Relaxed point defects in Sc2O3 (Ia-3)

Each is one defect in a periodic cell, named by the atoms that it adds and removes. Nearby atoms may have rearranged, and its site needn't be the most stable one. Unless it was free, the lattice is the bulk crystal's, which may come from another functional.

Zr in place of one Sc atom (O48Sc31Zr, charge -1), loosely relaxed in r2SCAN:
80
Lattice="0 0 -9.8356 0 9.8356 0 9.8356 0 0" pbc="T T T"
Sc 4.897 0.002 -9.83
Sc 9.82 4.945 -9.823
Sc 7.402 7.023 -9.808
O 3.486 1.263 -8.903
O 6.285 3.618 -8.901
O 1.404 6.234 -8.901
O 8.461 8.556 -8.902
O 8.873 1.407 -8.578
O 0.925 3.531 -8.563
O 1.305 9.018 -8.626
O 3.612 3.962 -8.454
O 8.533 5.83 -8.451
O 5.849 6.303 -8.545
O 3.948 8.414 -8.505
O 6.184 0.937 -8.447
Sc 4.881 2.439 -7.733
Sc 0.161 7.503 -7.65
Sc 2.08 4.903 -7.386
Sc 7.031 4.907 -7.389
Sc 7.714 9.829 -7.39
Zr 2.711 9.64 -7.231
Sc 9.798 2.477 -7.046
Sc 4.956 7.342 -7.004
O 1.285 1.028 -6.353
O 8.517 3.957 -6.308
O 3.605 5.858 -6.338
O 6.216 8.902 -6.312
O 3.946 1.342 -6.202
O 5.825 3.497 -6.212
O 0.829 6.161 -6.235
O 8.817 8.418 -6.216
O 8.444 1.273 -5.89
O 1.381 3.611 -5.854
O 6.307 6.188 -5.856
O 3.687 8.526 -5.749
Sc 2.328 7.1 -5.087
Sc 0.091 9.724 -5.025
Sc 4.977 0.022 -4.884
Sc 2.45 2.134 -4.899
Sc 7.369 2.786 -4.934
Sc 4.888 4.932 -4.916
Sc 9.819 4.884 -4.907
Sc 7.38 7.717 -4.911
O 3.516 3.634 -3.98
O 8.42 6.184 -3.971
O 6.339 1.294 -3.947
O 1.413 8.545 -3.913
O 0.956 1.392 -3.659
O 8.859 3.499 -3.629
O 1.275 5.861 -3.559
O 3.995 6.305 -3.635
O 5.875 8.448 -3.615
O 3.646 0.955 -3.512
O 6.192 3.978 -3.532
O 8.555 8.874 -3.537
Sc 4.918 2.468 -2.798
Sc 9.83 7.368 -2.817
Sc 2.105 0.011 -2.469
Sc 2.795 4.949 -2.493
Sc 7.708 4.913 -2.456
Sc 7.042 9.816 -2.457
Sc 0.002 2.467 -2.138
Sc 4.914 7.365 -2.124
O 8.526 0.971 -1.431
O 1.281 3.992 -1.409
O 6.2 5.852 -1.382
O 3.628 8.896 -1.392
O 5.837 1.385 -1.281
O 3.969 3.533 -1.297
O 8.888 6.313 -1.293
O 0.918 8.439 -1.315
O 1.371 1.304 -0.974
O 3.52 6.209 -0.952
O 8.436 3.634 -0.942
O 6.308 8.545 -0.923
Sc 9.789 0.011 -0.064
Sc 2.44 7.731 -0.052
Sc 7.361 2.121 -0.011
Sc 2.443 2.797 -0.014
Sc 4.902 4.917 -0.002

Zr in place of one Sc atom (O48Sc31Zr, atomic moments summing to 0.7 μB), loosely relaxed in r2SCAN:
80
Lattice="0 0 -9.8356 0 9.8356 0 9.8356 0 0" pbc="T T T"
Sc 2.427 2.787 -9.807
Zr 0.1 0.097 -9.742
O 3.563 1.287 -8.934
O 6.301 3.631 -8.904
O 1.391 6.188 -8.907
O 8.458 8.569 -8.881
O 0.91 3.559 -8.553
O 5.854 6.312 -8.554
O 3.975 8.439 -8.561
O 6.19 0.931 -8.452
O 8.804 1.43 -8.544
O 8.535 5.857 -8.452
O 3.618 3.966 -8.447
O 1.299 8.801 -8.41
Sc 4.918 2.454 -7.735
Sc 9.819 7.338 -7.711
Sc 2.789 0.033 -7.415
Sc 2.106 4.914 -7.386
Sc 7.025 4.913 -7.379
Sc 7.691 9.833 -7.363
Sc 0.035 2.425 -7.053
Sc 4.904 7.374 -7.035
O 1.288 0.907 -6.28
O 8.549 3.975 -6.322
O 3.626 5.853 -6.319
O 6.196 8.886 -6.314
O 3.969 1.392 -6.225
O 5.855 3.522 -6.215
O 0.937 6.298 -6.207
O 8.879 8.43 -6.203
O 8.442 1.277 -5.868
O 1.395 3.614 -5.873
O 6.308 6.203 -5.862
O 3.52 8.547 -5.866
Sc 2.456 2.103 -4.924
Sc 7.377 2.803 -4.939
Sc -0.001 4.907 -4.93
Sc 4.916 4.913 -4.928
Sc 2.463 7.022 -4.927
Sc 7.373 7.716 -4.916
Sc 4.912 9.831 -4.932
Sc 9.829 9.824 -4.919
O 6.315 1.285 -3.99
O 3.525 3.624 -3.988
O 8.451 6.207 -3.982
O 1.389 8.532 -3.984
O 0.934 1.389 -3.651
O 8.889 3.526 -3.647
O 3.981 6.303 -3.636
O 5.86 8.448 -3.633
O 3.635 0.936 -3.542
O 6.207 3.978 -3.535
O 1.288 5.85 -3.529
O 8.549 8.888 -3.518
Sc 4.918 2.459 -2.819
Sc 0.004 7.374 -2.802
Sc 7.041 0 -2.465
Sc 2.805 4.9 -2.466
Sc 7.72 4.924 -2.468
Sc 2.131 9.817 -2.503
Sc 0 2.479 -2.152
Sc 4.926 7.371 -2.124
O 8.571 0.96 -1.384
O 1.281 3.972 -1.4
O 6.209 5.857 -1.392
O 3.638 8.876 -1.411
O 5.859 1.386 -1.307
O 3.978 3.517 -1.293
O 8.893 6.321 -1.293
O 0.963 8.456 -1.271
O 1.433 1.296 -1.039
O 8.432 3.636 -0.964
O 3.529 6.191 -0.954
O 6.325 8.545 -0.952
Sc 7.341 2.129 -0.023
Sc 4.911 4.91 -0.007
Sc 9.826 4.919 -0.012
Sc 7.379 7.037 -0.004
Sc 2.482 7.687 -0.007
Sc 4.922 9.826 -0.017

Zr in place of one Sc atom (O96Sc63Zr, charge +1), relaxed in r2SCAN:
160
Lattice="-9.8356 -9.8356 0 -9.8356 0 -9.8356 0 -9.8356 -9.8356" pbc="T T T"
O -11.221 -11.114 -18.753
O -13.815 -13.359 -18.385
O -16.045 -15.691 -18.279
Sc -12.649 -14.753 -17.208
Sc -11.962 -9.833 -17.18
Sc -14.759 -12.296 -16.862
Sc -9.824 -7.361 -16.843
O -8.546 -8.9 -16.153
O -16.045 -13.813 -16.148
O -10.78 -11.231 -16.056
O -13.465 -10.771 -16.147
O -15.691 -18.279 -16.044
O -13.814 -16.149 -16.044
O -18.28 -16.045 -15.691
O -13.364 -13.463 -15.692
O -11.231 -8.546 -15.705
Sc -12.296 -16.862 -14.757
Sc -14.755 -14.755 -14.755
Sc -17.209 -12.649 -14.752
Sc -9.835 -9.84 -14.751
Sc -12.297 -11.948 -14.749
Sc -7.375 -7.729 -14.748
O -13.359 -18.386 -13.814
O -16.148 -16.045 -13.813
O -11.232 -13.466 -13.815
O -8.444 -11.125 -13.816
O -13.359 -8.546 -13.818
O -10.771 -16.147 -13.464
O -15.692 -13.363 -13.462
O -13.817 -11.232 -13.467
O -8.899 -8.446 -13.469
O -10.775 -6.312 -13.466
O -13.463 -15.693 -13.363
O -18.386 -13.815 -13.358
O -8.546 -13.819 -13.358
O -11.125 -10.776 -13.365
O -6.205 -8.896 -13.359
Sc -14.752 -17.209 -12.648
Sc -9.835 -12.296 -12.645
Sc -16.862 -14.758 -12.296
Sc -11.948 -14.749 -12.296
Sc -12.645 -9.835 -12.295
Sc -7.727 -9.837 -12.293
Sc -2.827 -9.848 -12.31
Sc -11.941 -4.922 -12.295
Sc -9.833 -17.181 -11.961
Sc -14.749 -12.297 -11.947
Sc -4.922 -12.296 -11.941
Sc -9.835 -7.378 -11.944
O -11.114 -18.753 -11.22
O -8.546 -15.705 -11.231
O -13.467 -13.816 -11.231
O -16.056 -10.78 -11.231
O -6.201 -10.772 -11.225
O -11.125 -8.895 -11.23
O -8.546 -5.855 -11.226
O -10.775 -13.364 -11.124
O -18.753 -11.221 -11.114
O -8.896 -11.231 -11.125
O -13.816 -8.445 -11.125
O -3.966 -8.44 -11.124
O -5.852 -6.312 -11.125
O -10.771 -3.517 -11.125
O -11.231 -16.056 -10.779
O -16.148 -13.464 -10.77
O -6.312 -13.466 -10.774
O -13.365 -11.126 -10.775
O -3.518 -11.126 -10.771
O -8.44 -8.546 -10.775
O -11.225 -6.202 -10.772
Sc -7.361 -16.844 -9.824
Sc -9.84 -14.752 -9.834
Sc -12.296 -12.645 -9.833
Sc -17.181 -11.961 -9.832
Sc -7.378 -11.944 -9.834
Sc -14.752 -9.834 -9.839
Sc -9.836 -9.836 -9.835
Sc -4.919 -9.837 -9.831
Sc -12.293 -7.727 -9.836
Sc -2.49 -7.71 -9.838
Sc -7.376 -7.026 -9.836
Sc -9.831 -4.919 -9.836
Sc -4.918 -4.918 -9.835
Sc -12.31 -2.827 -9.846
O -8.446 -13.469 -8.898
O -11.231 -11.125 -8.895
O -16.154 -8.545 -8.899
O -6.307 -8.546 -8.895
O -13.359 -6.205 -8.896
O -3.523 -6.207 -8.899
O -8.44 -3.615 -8.891
O -0.918 -8.45 -8.556
O -8.9 -16.154 -8.545
O -13.819 -13.36 -8.545
O -15.706 -11.231 -8.545
O -5.855 -11.226 -8.545
O -10.775 -8.441 -8.545
O -8.896 -6.307 -8.546
O -8.557 -0.918 -8.45
O -11.126 -13.817 -8.443
O -8.546 -10.776 -8.44
O -13.47 -8.899 -8.445
O -3.615 -8.891 -8.439
O -6.205 -5.855 -8.439
O -11.125 -3.966 -8.439
Sc -9.837 -12.293 -7.726
Sc -14.749 -7.375 -7.729
Sc -4.923 -7.374 -7.723
Sc -9.838 -2.49 -7.709
Sc -7.73 -14.749 -7.375
Sc -16.844 -9.823 -7.36
Sc -11.945 -9.834 -7.378
Sc -7.026 -9.836 -7.374
Sc -7.723 -4.922 -7.374
Sc -2.809 -4.913 -7.374
Sc -9.836 -7.376 -7.025
Sc -4.919 -2.462 -7.022
O -13.466 -10.775 -6.311
O -8.546 -8.896 -6.306
O -11.125 -5.852 -6.312
O -1.285 -5.856 -6.312
O -6.209 -3.978 -6.307
O -8.896 -13.36 -6.204
O -10.772 -11.225 -6.201
O -5.855 -8.439 -6.204
O -3.979 -6.308 -6.207
O -8.9 -3.523 -6.206
O -6.312 -11.126 -5.852
O -11.227 -8.546 -5.854
O -8.44 -6.205 -5.855
O -3.523 -3.627 -5.857
O -6.312 -1.285 -5.856
Sc -12.297 -11.942 -4.923
Sc -9.837 -9.831 -4.919
Sc -4.918 -9.835 -4.917
Sc -7.374 -7.723 -4.921
Sc -2.462 -7.023 -4.918
Sc -9.836 -4.918 -4.917
Sc -4.916 -4.916 -4.915
Sc 0 -4.918 -4.917
Sc -7.375 -2.809 -4.912
Sc -4.918 0 -4.917
O -8.44 -11.125 -3.966
O -6.308 -6.208 -3.978
O -1.392 -3.626 -3.979
O -8.891 -8.44 -3.614
O -5.857 -3.523 -3.626
O -3.981 -1.392 -3.626
O -11.126 -10.772 -3.517
O -6.207 -8.9 -3.523
O -3.626 -5.858 -3.522
Sc -9.847 -12.31 -2.827
Sc -4.913 -7.375 -2.808
Sc -7.71 -9.839 -2.49
Sc -7.022 -4.918 -2.461
O -3.626 -3.98 -1.391
O -5.856 -6.312 -1.285
O -8.45 -8.557 -0.917
Sc -4.918 -4.918 0.001
Zr 0 0.001 0

Zr in place of one Sc atom (O48Sc31Zr, charge +1), loosely relaxed in HSE06:
80
Lattice="0 0 -9.8356 0 9.8356 0 9.8356 0 0" pbc="T T T"
Sc 2.474 2.825 -9.828
O 3.527 1.293 -8.899
O 6.306 3.628 -8.899
O 1.388 6.219 -8.894
O 8.457 8.557 -8.925
O 8.922 1.375 -8.561
O 6.218 0.943 -8.45
O 0.938 3.528 -8.546
O 5.852 6.309 -8.548
O 3.966 8.445 -8.545
O 1.277 8.922 -8.461
O 3.624 3.979 -8.45
O 8.541 5.869 -8.446
Sc 4.917 2.461 -7.727
Sc 9.831 7.346 -7.712
Sc 2.824 0.012 -7.361
Sc 2.108 4.918 -7.375
Sc 7.021 4.922 -7.373
Sc 7.708 0.003 -7.348
Sc 0.009 2.478 -7.013
Sc 4.911 7.37 -7.023
O 1.291 0.94 -6.308
O 8.544 3.982 -6.31
O 3.621 5.857 -6.308
O 6.206 8.896 -6.311
O 3.978 1.39 -6.212
O 5.856 3.53 -6.215
O 0.937 6.308 -6.209
O 8.89 8.447 -6.221
O 8.445 1.292 -5.87
O 1.388 3.624 -5.858
O 6.305 6.212 -5.86
O 3.525 8.545 -5.857
Sc 4.917 0 -4.921
Sc 2.462 2.11 -4.918
Sc 7.369 2.813 -4.926
Sc -0.001 4.917 -4.92
Sc 4.918 4.918 -4.921
Sc 2.464 7.021 -4.915
Sc 7.372 7.725 -4.921
Sc -0.001 9.834 -4.919
O 6.308 1.289 -3.984
O 3.531 3.623 -3.981
O 8.446 6.209 -3.983
O 1.391 8.542 -3.97
O 0.942 1.388 -3.619
O 8.895 3.527 -3.632
O 3.976 6.304 -3.625
O 5.854 8.447 -3.629
O 3.629 0.939 -3.53
O 6.211 3.978 -3.533
O 1.289 5.854 -3.53
O 8.542 8.896 -3.53
Sc 4.923 2.464 -2.816
Sc 9.823 7.359 -2.829
Sc 2.81 4.911 -2.467
Sc 7.723 4.918 -2.466
Sc 2.126 9.833 -2.493
Sc 7.009 9.823 -2.478
Sc 0.002 2.491 -2.13
Sc 4.917 7.373 -2.114
O 8.558 0.913 -1.378
O 1.29 3.968 -1.392
O 6.207 5.855 -1.392
O 3.616 8.891 -1.391
O 5.867 1.391 -1.294
O 3.98 3.527 -1.293
O 8.896 6.307 -1.296
O 0.912 8.46 -1.281
O 1.374 1.275 -0.915
O 8.446 3.616 -0.948
O 3.527 6.206 -0.942
O 6.306 8.542 -0.941
Sc 4.916 0 -0.003
Sc 7.345 2.128 -0.005
Sc 4.918 4.918 -0.002
Sc 9.833 4.918 -0.001
Sc 7.359 7.007 -0.014
Sc 2.489 7.709 0
Zr 9.834 9.834 -0.001

Zr in place of one Sc atom (O48Sc31Zr, atomic moments summing to 0.7 μB), relaxed in HSE06:
80
Lattice="0 0 -9.8356 0 9.8356 0 9.8356 0 0" pbc="T T T"
Zr 0.091 0.088 -9.751
Sc 2.43 2.79 -9.812
O 3.557 1.287 -8.933
O 6.297 3.628 -8.905
O 1.389 6.19 -8.909
O 8.46 8.565 -8.874
O 0.911 3.555 -8.552
O 5.853 6.309 -8.551
O 3.977 8.443 -8.558
O 6.192 0.93 -8.454
O 8.808 1.421 -8.541
O 3.614 3.966 -8.451
O 8.533 5.859 -8.455
O 1.301 8.804 -8.418
Sc 4.914 2.453 -7.74
Sc 9.822 7.34 -7.715
Sc 2.793 0.028 -7.413
Sc 2.102 4.911 -7.387
Sc 7.02 4.914 -7.381
Sc 7.693 9.833 -7.359
Sc 0.031 2.428 -7.049
Sc 4.905 7.375 -7.031
O 1.29 0.908 -6.286
O 8.545 3.975 -6.32
O 3.623 5.852 -6.317
O 6.198 8.889 -6.31
O 3.969 1.388 -6.228
O 5.855 3.523 -6.22
O 0.938 6.295 -6.212
O 8.881 8.432 -6.205
O 8.446 1.282 -5.867
O 1.391 3.611 -5.873
O 6.305 6.206 -5.861
O 3.522 8.542 -5.865
Sc 2.456 2.099 -4.928
Sc 7.378 2.809 -4.938
Sc 4.915 4.912 -4.928
Sc 9.834 4.909 -4.931
Sc 2.463 7.017 -4.925
Sc 7.374 7.72 -4.916
Sc 4.911 9.83 -4.931
Sc 9.831 9.826 -4.922
O 6.312 1.288 -3.99
O 3.526 3.62 -3.987
O 8.452 6.21 -3.982
O 1.388 8.53 -3.982
O 0.934 1.386 -3.65
O 8.892 3.53 -3.645
O 3.982 6.302 -3.633
O 5.861 8.448 -3.63
O 3.631 0.935 -3.545
O 6.209 3.979 -3.538
O 1.291 5.85 -3.531
O 8.547 8.892 -3.521
Sc 4.918 2.459 -2.822
Sc 0.002 7.376 -2.806
Sc 7.037 -0.001 -2.464
Sc 2.811 4.902 -2.465
Sc 7.723 4.924 -2.469
Sc 2.128 9.819 -2.5
Sc 0 2.481 -2.149
Sc 4.926 7.371 -2.119
O 8.568 0.966 -1.382
O 1.285 3.973 -1.397
O 6.213 5.858 -1.391
O 3.638 8.878 -1.407
O 5.862 1.385 -1.309
O 3.978 3.519 -1.298
O 8.895 6.319 -1.296
O 0.969 8.458 -1.274
O 1.424 1.298 -1.035
O 8.435 3.635 -0.962
O 3.533 6.195 -0.951
O 6.322 8.544 -0.948
Sc 7.344 2.125 -0.02
Sc 4.912 4.909 -0.009
Sc 9.828 4.918 -0.012
Sc 7.379 7.034 -0.005
Sc 2.484 7.69 -0.007
Sc 4.921 9.828 -0.014

Zr in place of one Sc atom (O48Sc31Zr, charge -1), relaxed in HSE06:
80
Lattice="0 0 -9.8356 0 9.8356 0 9.8356 0 0" pbc="T T T"
Zr 0.163 0.161 -9.685
Sc 2.345 2.73 -9.704
O 3.657 1.31 -8.99
O 6.3 3.636 -8.91
O 1.391 6.212 -8.919
O 8.474 8.583 -8.876
O 8.782 1.429 -8.551
O 5.843 6.323 -8.555
O 3.969 8.463 -8.568
O 6.213 0.927 -8.456
O 0.858 3.656 -8.536
O 8.526 5.881 -8.463
O 3.601 3.966 -8.436
O 1.296 8.78 -8.418
Sc 4.928 2.459 -7.755
Sc 9.819 7.349 -7.718
Sc 2.731 0.142 -7.504
Sc 7.699 -0.001 -7.361
Sc 2.093 4.927 -7.387
Sc 7.026 4.923 -7.38
Sc 0.144 2.343 -7.117
Sc 4.883 7.4 -7.033
O 8.538 4.005 -6.318
O 3.621 5.86 -6.315
O 6.199 8.895 -6.316
O 1.312 0.857 -6.192
O 3.968 1.409 -6.248
O 5.861 3.531 -6.227
O 0.938 6.3 -6.21
O 8.877 8.428 -6.199
O 8.465 1.279 -5.88
O 1.411 3.599 -5.881
O 6.298 6.217 -5.862
O 3.53 8.537 -5.843
Sc 7.402 2.813 -4.964
Sc 9.834 4.894 -4.95
Sc 4.897 9.833 -4.952
Sc 2.461 2.091 -4.921
Sc 4.915 4.914 -4.933
Sc 2.469 7.026 -4.923
Sc 7.372 7.721 -4.917
Sc 9.827 9.828 -4.903
O 6.324 1.292 -4.004
O 3.533 3.62 -3.988
O 8.455 6.21 -3.987
O 1.385 8.525 -3.966
O 0.929 1.39 -3.635
O 8.897 3.529 -3.649
O 3.987 6.296 -3.629
O 5.861 8.453 -3.636
O 3.638 0.937 -3.547
O 6.218 3.985 -3.55
O 1.293 5.842 -3.524
O 8.545 8.882 -3.508
Sc 4.924 2.467 -2.821
Sc 0.012 7.376 -2.801
Sc 7.047 0.01 -2.471
Sc 7.722 4.929 -2.477
Sc 2.13 9.818 -2.497
Sc 2.815 4.882 -2.446
Sc 0.001 2.485 -2.148
Sc 4.931 7.371 -2.126
O 8.584 0.971 -1.373
O 1.281 3.967 -1.383
O 6.212 5.859 -1.393
O 3.649 8.876 -1.418
O 5.883 1.384 -1.321
O 4.006 3.528 -1.309
O 8.883 6.338 -1.302
O 0.973 8.473 -1.264
O 1.431 1.296 -1.065
O 8.43 3.648 -0.971
O 3.531 6.198 -0.952
O 6.339 8.544 -0.965
Sc 7.351 2.129 -0.029
Sc 4.895 4.897 -0.013
Sc 9.829 4.943 -0.021
Sc 7.376 7.045 -0.001
Sc 2.487 7.698 -0.012
Sc 4.944 9.826 -0.019

F in place of one O atom (FO47Sc32, charge +1), loosely relaxed in HSE06:
80
Lattice="0 0 -9.8356 0 9.8356 0 9.8356 0 0" pbc="T T T"
Sc 7.364 2.097 -9.831
Sc 0.006 4.935 -9.821
Sc 2.466 7.713 -9.826
Sc 4.928 9.832 -9.833
O 3.52 1.288 -8.912
O 6.308 3.62 -8.904
O 1.394 6.21 -8.892
O 8.449 8.545 -8.905
O 6.208 0.937 -8.454
O 8.9 1.384 -8.549
O 0.941 3.523 -8.547
O 3.625 3.974 -8.452
O 5.859 6.303 -8.547
O 3.979 8.443 -8.55
O 8.546 5.856 -8.444
O 1.291 8.904 -8.446
Sc 4.924 2.469 -7.748
Sc 0.003 7.364 -7.746
Sc 2.112 4.917 -7.378
Sc 7.026 4.912 -7.379
Sc 2.814 9.826 -7.392
Sc 7.715 9.833 -7.397
Sc 9.835 2.459 -7.028
Sc 4.916 7.369 -7.033
O 1.304 0.939 -6.267
O 8.547 3.967 -6.298
O 3.626 5.857 -6.307
O 6.208 8.892 -6.31
O 3.993 1.395 -6.227
O 5.857 3.523 -6.216
O 0.939 6.312 -6.211
O 8.89 8.427 -6.225
O 8.457 1.271 -5.856
O 1.395 3.621 -5.859
O 6.309 6.208 -5.862
O 3.526 8.547 -5.864
Sc 2.553 2.138 -5.004
Sc 9.796 9.744 -5.004
Sc 7.368 2.799 -4.923
Sc 0.005 4.926 -4.921
Sc 4.927 4.923 -4.924
Sc 2.465 7.027 -4.922
Sc 7.357 7.717 -4.916
Sc 4.922 9.821 -4.924
O 6.289 1.284 -3.98
O 3.535 3.634 -3.99
O 8.444 6.205 -3.978
O 1.389 8.584 -3.973
O 3.569 0.959 -3.555
F 0.897 1.429 -3.65
O 8.922 3.503 -3.618
O 3.983 6.31 -3.629
O 5.854 8.444 -3.63
O 6.221 3.973 -3.533
O 1.293 5.876 -3.53
O 8.551 8.905 -3.547
Sc 4.917 2.465 -2.815
Sc 9.833 7.374 -2.804
Sc 7.022 -0.001 -2.462
Sc 2.813 4.931 -2.461
Sc 7.724 4.931 -2.463
Sc 2.16 9.774 -2.416
Sc 4.931 7.36 -2.108
Sc 9.777 2.528 -2.031
O 8.543 0.952 -1.397
O 1.282 3.992 -1.388
O 6.212 5.851 -1.394
O 3.635 8.889 -1.394
O 5.849 1.386 -1.298
O 3.971 3.53 -1.303
O 8.897 6.309 -1.291
O 0.953 8.436 -1.286
O 1.388 1.296 -1.017
O 8.443 3.632 -0.926
O 3.533 6.21 -0.941
O 6.309 8.542 -0.945
Sc 2.462 2.813 -0.01
Sc 4.917 4.916 -0.002
Sc 7.375 7.023 -0.002
Sc 9.833 9.832 -0.007

Ti in place of one Sc atom (O48Sc31Ti, charge -1, atomic moments summing to 1.7 μB), loosely relaxed in r2SCAN:
80
Lattice="0 0 -9.8356 0 9.8356 0 9.8356 0 0" pbc="T T T"
Sc 0.005 0.003 -9.83
Sc 2.467 2.804 -9.831
Sc 0 4.919 -9.834
Sc 4.914 4.923 -9.832
Sc 7.375 7.024 -9.834
Sc 2.459 7.751 -9.814
Sc 4.898 9.83 -9.808
O 3.528 1.298 -8.928
O 6.308 3.629 -8.9
O 1.397 6.209 -8.898
O 8.441 8.549 -8.902
O 8.891 1.4 -8.554
O 0.936 3.527 -8.552
O 4.003 8.402 -8.573
O 5.863 6.309 -8.547
O 6.213 0.937 -8.443
O 3.627 3.987 -8.442
O 8.549 5.859 -8.444
O 1.281 8.911 -8.44
Sc 4.899 2.437 -7.728
Sc 0.014 7.391 -7.73
Ti 2.816 -0.001 -7.381
Sc 7.733 -0.001 -7.38
Sc 2.103 4.919 -7.38
Sc 7.023 4.918 -7.378
Sc 0.014 2.444 -7.028
Sc 4.897 7.399 -7.029
O 1.278 0.927 -6.316
O 8.549 3.979 -6.314
O 3.626 5.85 -6.315
O 6.213 8.896 -6.314
O 4.003 1.43 -6.186
O 5.861 3.531 -6.211
O 0.935 6.309 -6.206
O 8.891 8.434 -6.204
O 8.44 1.286 -5.857
O 1.395 3.627 -5.861
O 6.309 6.206 -5.856
O 3.52 8.544 -5.834
Sc 4.901 0.006 -4.95
Sc 2.459 2.085 -4.944
Sc 7.373 2.809 -4.925
Sc 0.001 4.917 -4.921
Sc 4.913 4.914 -4.926
Sc 2.468 7.032 -4.927
Sc 7.368 7.729 -4.919
Sc 0.007 9.833 -4.928
O 6.314 1.291 -3.978
O 3.52 3.627 -3.982
O 8.44 6.204 -3.981
O 1.389 8.543 -3.973
O 0.93 1.391 -3.63
O 8.894 3.524 -3.632
O 3.982 6.307 -3.629
O 5.855 8.443 -3.629
O 3.626 0.937 -3.524
O 6.206 3.981 -3.527
O 1.286 5.856 -3.525
O 8.543 8.895 -3.526
Sc 4.913 2.453 -2.818
Sc -0.001 7.38 -2.814
Sc 2.101 0.003 -2.461
Sc 7.017 0.001 -2.46
Sc 2.807 4.916 -2.462
Sc 7.728 4.918 -2.461
Sc 0 2.457 -2.109
Sc 4.913 7.383 -2.105
O 8.544 0.941 -1.396
O 1.286 3.981 -1.397
O 6.206 5.854 -1.395
O 3.625 8.9 -1.4
O 5.856 1.394 -1.293
O 3.983 3.528 -1.293
O 8.896 6.31 -1.292
O 0.931 8.447 -1.293
O 1.387 1.293 -0.946
O 8.439 3.631 -0.942
O 3.518 6.208 -0.942
O 6.313 8.542 -0.943
Sc 7.369 2.107 -0.003

Ti in place of one Sc atom (O48Sc31Ti, atomic moments summing to 0.9 μB), loosely relaxed in r2SCAN:
80
Lattice="0 0 -9.8356 0 9.8356 0 9.8356 0 0" pbc="T T T"
Sc 0.008 -0.001 -9.82
Sc 7.37 2.103 -9.829
Sc 2.441 2.798 -9.823
Sc 4.909 4.909 -9.828
Sc 9.827 4.915 -9.83
Sc 7.373 7.023 -9.826
Sc 2.458 7.732 -9.817
Sc 4.904 9.822 -9.814
O 6.302 3.621 -8.889
O 1.389 6.203 -8.889
O 8.451 8.545 -8.891
O 3.455 1.251 -8.834
O 8.887 1.39 -8.541
O 0.929 3.525 -8.544
O 5.85 6.304 -8.542
O 3.981 8.431 -8.545
O 6.194 0.933 -8.439
O 3.622 3.959 -8.435
O 8.541 5.858 -8.435
O 1.317 8.901 -8.421
Sc 4.906 2.44 -7.706
Sc 0.008 7.379 -7.721
Sc 2.104 4.911 -7.373
Sc 7.021 4.91 -7.372
Ti 2.821 9.829 -7.368
Sc 7.722 9.829 -7.372
Sc 0.008 2.445 -7.023
Sc 4.903 7.382 -7.035
O 1.317 0.925 -6.323
O 8.541 3.966 -6.306
O 3.621 5.863 -6.308
O 6.195 8.887 -6.305
O 3.98 1.39 -6.196
O 5.848 3.52 -6.2
O 0.929 6.299 -6.2
O 8.887 8.432 -6.202
O 8.452 1.277 -5.853
O 1.39 3.621 -5.854
O 6.302 6.2 -5.854
O 3.452 8.575 -5.912
Sc 4.908 0.002 -4.928
Sc 2.457 2.092 -4.923
Sc 7.372 2.797 -4.918
Sc 4.91 4.915 -4.914
Sc 9.827 4.907 -4.913
Sc 2.442 7.023 -4.92
Sc 7.368 7.719 -4.912
Sc 0.007 9.822 -4.922
O 6.301 1.277 -3.98
O 3.519 3.624 -3.973
O 8.436 6.2 -3.972
O 1.39 8.535 -3.968
O 0.931 1.383 -3.631
O 8.886 3.516 -3.626
O 3.968 6.311 -3.628
O 5.842 8.44 -3.626
O 3.623 0.926 -3.524
O 6.201 3.969 -3.522
O 1.283 5.852 -3.524
O 8.542 8.892 -3.525
Sc 4.907 2.449 -2.808
Sc 9.827 7.373 -2.799
Sc 2.799 4.91 -2.455
Sc 7.719 4.912 -2.453
Sc 2.1 9.831 -2.454
Sc 7.018 9.828 -2.452
Sc 9.827 2.451 -2.108
Sc 4.906 7.373 -2.1
O 8.542 0.931 -1.384
O 1.282 3.971 -1.385
O 6.2 5.852 -1.385
O 3.621 8.895 -1.384
O 5.843 1.383 -1.281
O 3.967 3.511 -1.279
O 8.888 6.306 -1.282
O 0.933 8.44 -1.278
O 1.388 1.287 -0.941
O 8.435 3.622 -0.936
O 3.517 6.199 -0.935
O 6.299 8.543 -0.925
